Relaxed structures: F-43m InSb(100) on Pm-3m BaSnO3(100)

4 cells of InSb(100) on 5 of BaSnO3(100), with [01-1] along [012]; the film is strained by −0.1% and −0.1% in the plane and +0.2% along its normal. The learned potential PET-MAD placed the film on the substrate, for up to three pairs of terminations. DFT then relaxed up to 6 Å on each side of the interface, with the rest of the substrate held and the rest of the film rigid, and the same atoms of each slab alone.

The strained slab of F-43m InSb(100) alone (28 In and 28 Sb atoms), relaxed in r2SCAN+rVV10:
56
Lattice="4.1233 8.2465 0 -8.2465 4.1233 0 0 0 33.6" pbc="T T F"
In -1.173 1.321 6.758
In -3.235 7.506 6.757
Sb -3.605 2.538 6.856
Sb -6.987 4.229 6.857
Sb -0.802 6.29 6.856
Sb -5.667 8.722 6.855
In -2.204 4.415 8.591
In -6.328 6.477 8.591
In -0.143 8.537 8.591
In -4.267 10.599 8.591
Sb -0.148 3.375 10.255
Sb -4.261 5.456 10.255
Sb 1.923 7.518 10.255
Sb -2.21 9.56 10.255
In -1.177 1.325 11.891
In -5.3 3.386 11.891
In 0.885 5.448 11.891
In -3.239 7.509 11.891
Sb -3.239 2.355 13.527
Sb -7.362 4.417 13.527
Sb -1.177 6.479 13.527
Sb -5.3 8.54 13.527
In -2.208 4.417 15.162
In -6.331 6.479 15.162
In -0.146 8.54 15.162
In -4.269 10.602 15.162
Sb -0.146 3.386 16.797
Sb -4.269 5.448 16.797
Sb 1.916 7.509 16.797
Sb -2.208 9.571 16.797
In -1.177 1.325 18.433
In -5.3 3.386 18.433
In 0.885 5.448 18.433
In -3.239 7.509 18.433
Sb -3.239 2.355 20.068
Sb -7.362 4.417 20.068
Sb -1.177 6.479 20.068
Sb -5.3 8.54 20.068
In -2.208 4.417 21.704
In -6.331 6.479 21.704
In -0.146 8.54 21.704
In -4.269 10.602 21.704
Sb -0.133 3.38 23.322
Sb -4.283 5.455 23.322
Sb 1.902 7.517 23.322
Sb -2.195 9.565 23.322
In -1.178 1.327 24.985
In -5.304 3.389 24.986
In 0.881 5.45 24.986
In -3.239 7.512 24.985
Sb -3.062 2.712 26.682
Sb -7.531 4.086 26.686
Sb -1.346 6.147 26.686
In -6.322 6.49 26.653
In -0.137 8.552 26.653
Sb -5.124 8.897 26.682

The interface (25 Ba, 28 In, 75 O, 28 Sb and 25 Sn atoms), relaxed in r2SCAN+rVV10:
181
Lattice="4.1233 8.2465 0 -8.2465 4.1233 0 0 0 56" pbc="T T F"
O -2.065 2.06 6.601
O -6.188 6.183 6.601
O -2.065 6.183 6.601
O 2.059 6.183 6.601
O -2.065 10.307 6.601
Ba -8.245 4.122 6.725
Ba -4.122 4.122 6.725
Ba 0.001 4.122 6.725
Ba -4.122 8.245 6.725
Ba 0.001 8.245 6.725
Sn -2.063 2.059 8.64
Sn -6.186 6.183 8.64
Sn -2.063 6.183 8.64
Sn 2.061 6.183 8.64
Sn -2.063 10.306 8.64
O 0 2.06 8.662
O -6.184 4.122 8.662
O -2.061 4.122 8.662
O -4.123 6.183 8.662
O 0 6.183 8.662
O -6.184 8.245 8.662
O -2.061 8.245 8.662
O 2.062 8.245 8.662
O -4.123 10.307 8.662
O 0 10.307 8.662
O -2.063 2.062 10.711
Ba -4.126 4.12 10.74
Ba -0.003 4.12 10.74
O -6.186 6.185 10.711
O -2.063 6.185 10.711
O 2.061 6.185 10.711
Ba -4.126 8.244 10.74
Ba -0.002 8.244 10.74
Ba 4.121 8.244 10.74
O -2.063 10.309 10.711
O -4.123 2.062 12.774
Sn -2.062 2.062 12.774
O 0 2.062 12.774
O -6.185 4.123 12.774
O -2.062 4.123 12.774
O 2.062 4.123 12.774
Sn -6.185 6.185 12.774
O -4.123 6.185 12.774
Sn -2.062 6.185 12.774
O 0 6.185 12.774
Sn 2.062 6.185 12.774
O -2.062 8.247 12.774
O 2.062 8.246 12.774
O -4.123 10.308 12.774
Sn -2.062 10.308 12.774
Ba 0 0 14.836
O -2.062 2.062 14.836
Ba -4.123 4.123 14.836
Ba 0 4.123 14.836
O -6.185 6.185 14.836
O -2.062 6.185 14.836
O 2.062 6.185 14.836
Ba -4.123 8.246 14.836
Ba 0 8.246 14.836
O -2.062 10.308 14.836
O -4.123 2.062 16.898
Sn -2.062 2.062 16.898
O 0 2.062 16.898
O -6.185 4.123 16.898
O -2.062 4.123 16.898
O 2.062 4.123 16.898
Sn -6.185 6.185 16.898
O -4.123 6.185 16.898
Sn -2.062 6.185 16.898
O 0 6.185 16.898
Sn 2.062 6.185 16.898
O -2.062 8.247 16.898
O 2.062 8.246 16.898
O -4.123 10.308 16.898
Sn -2.062 10.308 16.898
Ba 0 0 18.959
O -2.062 2.062 18.959
Ba -4.123 4.123 18.959
Ba 0 4.123 18.959
O -6.185 6.185 18.959
O -2.062 6.185 18.959
O 2.062 6.185 18.959
Ba -4.123 8.246 18.959
Ba 0 8.246 18.959
O -2.062 10.308 18.959
O -4.111 2.066 20.965
Sn -2.066 2.05 21.012
O -0.013 2.073 21.039
O -2.041 4.113 21.049
Sn -6.193 6.206 21.02
O -4.128 6.155 21.047
Sn -2.059 6.181 21.006
O 0.003 6.181 20.992
Sn 2.066 6.174 21.025
O -2.078 8.248 21.001
O 2.072 8.231 21.028
O -6.153 8.254 20.969
Sn -2.04 10.311 21.043
O -6.2 4.138 21.084
O -4.107 10.328 21.093
Ba -4.102 4.142 23.047
Ba -0.011 8.183 23.032
O -2.155 1.971 23.099
Ba -8.238 4.128 23.081
Ba -0.025 4.15 23.093
O 1.944 6.09 23.106
O -1.997 6.233 23.055
O -6.278 6.381 23.088
Ba -4.061 8.261 23.064
O -1.853 10.238 23.127
O -4.149 10.311 24.773
O -6.104 4.141 24.855
O -2.035 4.092 24.947
O -4.073 6.261 24.948
Sn -2.09 2.086 25.127
Sn -6.081 6.14 25.096
Sn -2.067 6.157 25.125
O -0.006 6.193 25.244
Sn 2.086 6.174 25.181
O -1.773 8.27 25.214
Sn -2.104 10.358 25.234
O 1.787 8.277 25.308
O -0.066 1.884 25.357
O -6.188 8.215 25.661
O -4.052 2.211 25.925
In -0.072 8.035 26.823
In 0.323 1.083 27.425
Sb -3.748 10.681 27.527
In -6.469 7.657 27.761
In -3.724 2.909 27.991
Sb -2.345 5.525 27.959
Sb -1.828 1.282 29.343
Sb 0.15 5.262 29.387
Sb -4.07 7.276 29.4
Sb -6.005 3.097 29.603
In 1.268 7.413 30.985
In -0.808 3.209 31.108
In -4.986 5.257 31.134
In -2.898 9.243 31.126
Sb -2.921 4.151 32.729
Sb -7.044 6.212 32.729
Sb -0.859 8.274 32.729
Sb -4.982 10.335 32.729
In -3.952 2.089 34.365
In -8.075 4.151 34.365
In -1.89 6.212 34.365
In -6.013 8.274 34.365
Sb -1.89 1.058 36
Sb -6.013 3.12 36
Sb 0.172 5.181 36
Sb -3.952 7.243 36
In -0.859 3.12 37.635
In -4.982 5.181 37.635
In 1.202 7.243 37.635
In -2.921 9.305 37.635
Sb -2.921 4.151 39.271
Sb -7.044 6.212 39.271
Sb -0.859 8.274 39.271
Sb -4.982 10.335 39.271
In -3.952 2.089 40.906
In -8.075 4.151 40.906
In -1.89 6.212 40.906
In -6.013 8.274 40.906
Sb -1.89 1.058 42.542
Sb -6.013 3.12 42.542
Sb 0.172 5.181 42.542
Sb -3.952 7.243 42.542
In -0.875 3.101 44.179
In -4.981 5.203 44.158
In 1.205 7.265 44.158
In -2.936 9.286 44.179
Sb -2.918 4.2 45.827
Sb -7.017 6.249 45.828
Sb -0.832 8.311 45.828
Sb -4.98 10.385 45.827
In -4.443 2.395 47.354
In -7.548 3.947 47.356
In 1.742 4.457 47.354
In -1.363 6.008 47.356
Sb 0.056 4.967 49.449
Sb -2.005 11.152 49.449

The strained slab of F-43m InSb(100) alone (28 In and 28 Sb atoms), relaxed in r2SCAN+rVV10:
56
Lattice="4.1233 8.2465 0 -8.2465 4.1233 0 0 0 35.84" pbc="T T F"
In -0.889 8.896 6.655
Sb -3.498 10.698 6.729
In -3.311 3.113 7.048
Sb -1.963 6.043 7.451
In -7.389 5.342 7.576
In -5.495 9.074 7.959
Sb -1.821 1.183 8.888
Sb -1.659 10.959 8.961
Sb 0.177 5.286 9.22
Sb -3.91 7.054 9.261
In -0.875 3.044 10.735
In 1.315 7.481 10.709
In -5.113 4.953 10.752
In -2.911 9.223 10.816
Sb -2.898 4.151 12.399
Sb -7.022 6.213 12.399
Sb -0.837 8.275 12.399
Sb -4.96 10.336 12.399
In -3.929 2.09 14.034
In -8.053 4.151 14.034
In -1.868 6.213 14.034
In -5.991 8.275 14.034
Sb -1.868 1.059 15.669
Sb -5.991 3.12 15.669
Sb 0.194 5.182 15.669
Sb -3.929 7.244 15.669
In -0.837 3.121 17.305
In -4.96 5.182 17.305
In 1.225 7.244 17.305
In -2.898 9.305 17.305
Sb -2.898 4.151 18.94
Sb -7.022 6.213 18.94
Sb -0.837 8.275 18.94
Sb -4.96 10.336 18.94
In -3.929 2.09 20.576
In -8.053 4.151 20.576
In -1.868 6.213 20.576
In -5.991 8.275 20.576
Sb -1.868 1.059 22.211
Sb -5.991 3.12 22.211
Sb 0.194 5.182 22.211
Sb -3.929 7.244 22.211
In -0.852 3.102 23.849
In -4.958 5.204 23.827
In 1.227 7.265 23.827
In -2.914 9.287 23.849
Sb -2.896 4.201 25.496
Sb -6.994 6.25 25.497
Sb -0.809 8.312 25.497
Sb -4.957 10.386 25.496
In -4.421 2.396 27.024
In -7.526 3.947 27.025
In 1.764 4.457 27.024
In -1.341 6.009 27.025
Sb 0.079 4.968 29.118
Sb -1.983 11.153 29.118

The interface (25 Ba, 28 In, 75 O, 28 Sb and 25 Sn atoms), relaxed in r2SCAN+rVV10:
181
Lattice="4.1233 8.2465 0 -8.2465 4.1233 0 0 0 57.6" pbc="T T F"
Sn -2.063 2.06 6.987
O -0.001 2.059 6.968
O -6.182 4.122 6.968
O -2.059 4.122 6.968
Sn -6.187 6.184 6.987
O -4.124 6.182 6.968
Sn -2.063 6.184 6.987
O -0.001 6.182 6.968
Sn 2.06 6.184 6.987
O -6.182 8.245 6.968
O -2.059 8.245 6.968
O 2.064 8.245 6.968
O -4.124 10.306 6.968
Sn -2.063 10.307 6.987
O -0.001 10.306 6.968
O -2.062 2.061 9.013
Ba -4.125 4.12 8.959
Ba -0.002 4.12 8.959
O -6.185 6.184 9.013
O -2.062 6.184 9.013
O 2.062 6.184 9.013
Ba -4.125 8.243 8.959
Ba -0.002 8.243 8.959
Ba 4.122 8.243 8.959
O -2.062 10.307 9.013
O -4.123 2.061 11.069
Sn -2.061 2.06 11.075
O 0.001 2.061 11.069
O -6.183 4.122 11.07
O -2.059 4.122 11.07
Sn -6.184 6.183 11.075
O -4.123 6.184 11.069
Sn -2.061 6.183 11.075
O 0.001 6.184 11.069
Sn 2.062 6.183 11.075
O -6.183 8.245 11.07
O -2.059 8.245 11.07
O 2.064 8.245 11.07
O -4.122 10.308 11.069
Sn -2.061 10.306 11.075
Ba 0 0 13.129
O -2.062 2.062 13.129
Ba -4.123 4.123 13.129
Ba 0 4.123 13.129
O -6.185 6.185 13.129
O -2.062 6.185 13.129
O 2.062 6.185 13.129
Ba -4.123 8.246 13.129
Ba 0 8.246 13.129
O -2.062 10.308 13.129
O -4.123 2.062 15.191
Sn -2.062 2.062 15.191
O 0 2.062 15.191
O -6.185 4.123 15.191
O -2.062 4.123 15.191
O 2.062 4.123 15.191
Sn -6.185 6.185 15.191
O -4.123 6.185 15.191
Sn -2.062 6.185 15.191
O 0 6.185 15.191
Sn 2.062 6.185 15.191
O -2.062 8.247 15.191
O 2.062 8.246 15.191
O -4.123 10.308 15.191
Sn -2.062 10.308 15.191
Ba 0 0 17.253
O -2.062 2.062 17.253
Ba -4.123 4.123 17.253
Ba 0 4.123 17.253
O -6.185 6.185 17.253
O -2.062 6.185 17.253
O 2.062 6.185 17.253
Ba -4.123 8.246 17.253
Ba 0 8.246 17.253
O -2.062 10.308 17.253
O -4.123 2.062 19.314
Sn -2.062 2.062 19.314
O 0 2.062 19.314
O -6.185 4.123 19.314
O -2.062 4.123 19.314
O 2.062 4.123 19.314
Sn -6.185 6.185 19.314
O -4.123 6.185 19.314
Sn -2.062 6.185 19.314
O 0 6.185 19.314
Sn 2.062 6.185 19.314
O -2.062 8.247 19.314
O 2.062 8.246 19.314
O -4.123 10.308 19.314
Sn -2.062 10.308 19.314
Ba -0.003 4.121 21.339
Ba -0.004 8.243 21.348
O -2.034 2.027 21.384
Ba -8.239 4.129 21.35
Ba -4.116 4.121 21.361
O -6.23 6.216 21.38
O -2.039 6.159 21.369
O 2.079 6.222 21.381
Ba -4.125 8.246 21.358
O -2.08 10.302 21.374
O -4.117 6.182 23.339
O -4.081 2.044 23.421
O -6.18 4.115 23.36
Sn -6.168 6.181 23.439
Sn -2.067 6.183 23.428
O 0.01 6.205 23.403
Sn 2.049 6.205 23.439
O -2.069 8.248 23.382
Sn -2.043 10.302 23.422
Sn -2.059 2.043 23.456
O -0.019 2.043 23.511
O -2.051 4.094 23.451
O 2.051 4.152 23.462
O -4.162 10.286 23.52
O 2.075 8.247 23.585
Ba 0.003 4.132 25.306
Ba -8.02 4.035 25.435
O -6.076 6.142 25.443
O -2.109 6.219 25.442
Ba -4.09 8.169 25.436
O -1.994 10.318 25.423
Ba -4.117 4.186 25.499
Ba -0.139 8.285 25.467
O -2.222 2.166 25.639
O 1.849 6.19 25.596
Sb -1.348 2.014 27.567
Sb 1.753 6.029 27.684
In -3.067 10.283 28.493
In -0.647 4.566 28.881
In 1.243 8.48 29.201
In -4.279 7.613 29.333
Sb 1.308 3.178 30.495
Sb -2.89 5.334 30.46
Sb -1.002 9.494 30.535
Sb 3.415 7.288 30.637
In 0.263 1.173 32.223
In -3.873 3.219 32.157
In 2.257 5.254 32.225
In -1.806 7.334 32.195
Sb -1.818 2.192 33.848
Sb -5.941 4.254 33.848
Sb 0.244 6.316 33.848
Sb -3.879 8.377 33.848
In -0.787 4.254 35.484
In -4.91 6.316 35.484
In 1.275 8.377 35.484
In -2.849 10.439 35.484
Sb 1.275 3.223 37.119
Sb -2.848 5.285 37.119
Sb 3.336 7.346 37.119
Sb -0.787 9.408 37.119
In 0.244 1.162 38.754
In -3.879 3.223 38.754
In 2.305 5.285 38.754
In -1.818 7.346 38.754
Sb -1.818 2.192 40.39
Sb -5.941 4.254 40.39
Sb 0.244 6.316 40.39
Sb -3.879 8.377 40.39
In -0.787 4.254 42.025
In -4.91 6.316 42.025
In 1.275 8.377 42.025
In -2.849 10.439 42.025
Sb 1.275 3.223 43.661
Sb -2.848 5.285 43.661
Sb 3.336 7.346 43.661
Sb -0.787 9.408 43.661
In 0.228 1.143 45.298
In -3.877 3.245 45.277
In 2.308 5.306 45.277
In -1.833 7.328 45.298
Sb -1.815 2.241 46.946
Sb -5.914 4.291 46.947
Sb 0.271 6.353 46.947
Sb -3.877 8.426 46.946
In -0.26 4.05 48.475
In -5.402 6.622 48.473
In 0.783 8.683 48.473
In -2.322 10.235 48.475
Sb 1.159 3.009 50.568
Sb -0.902 9.194 50.568
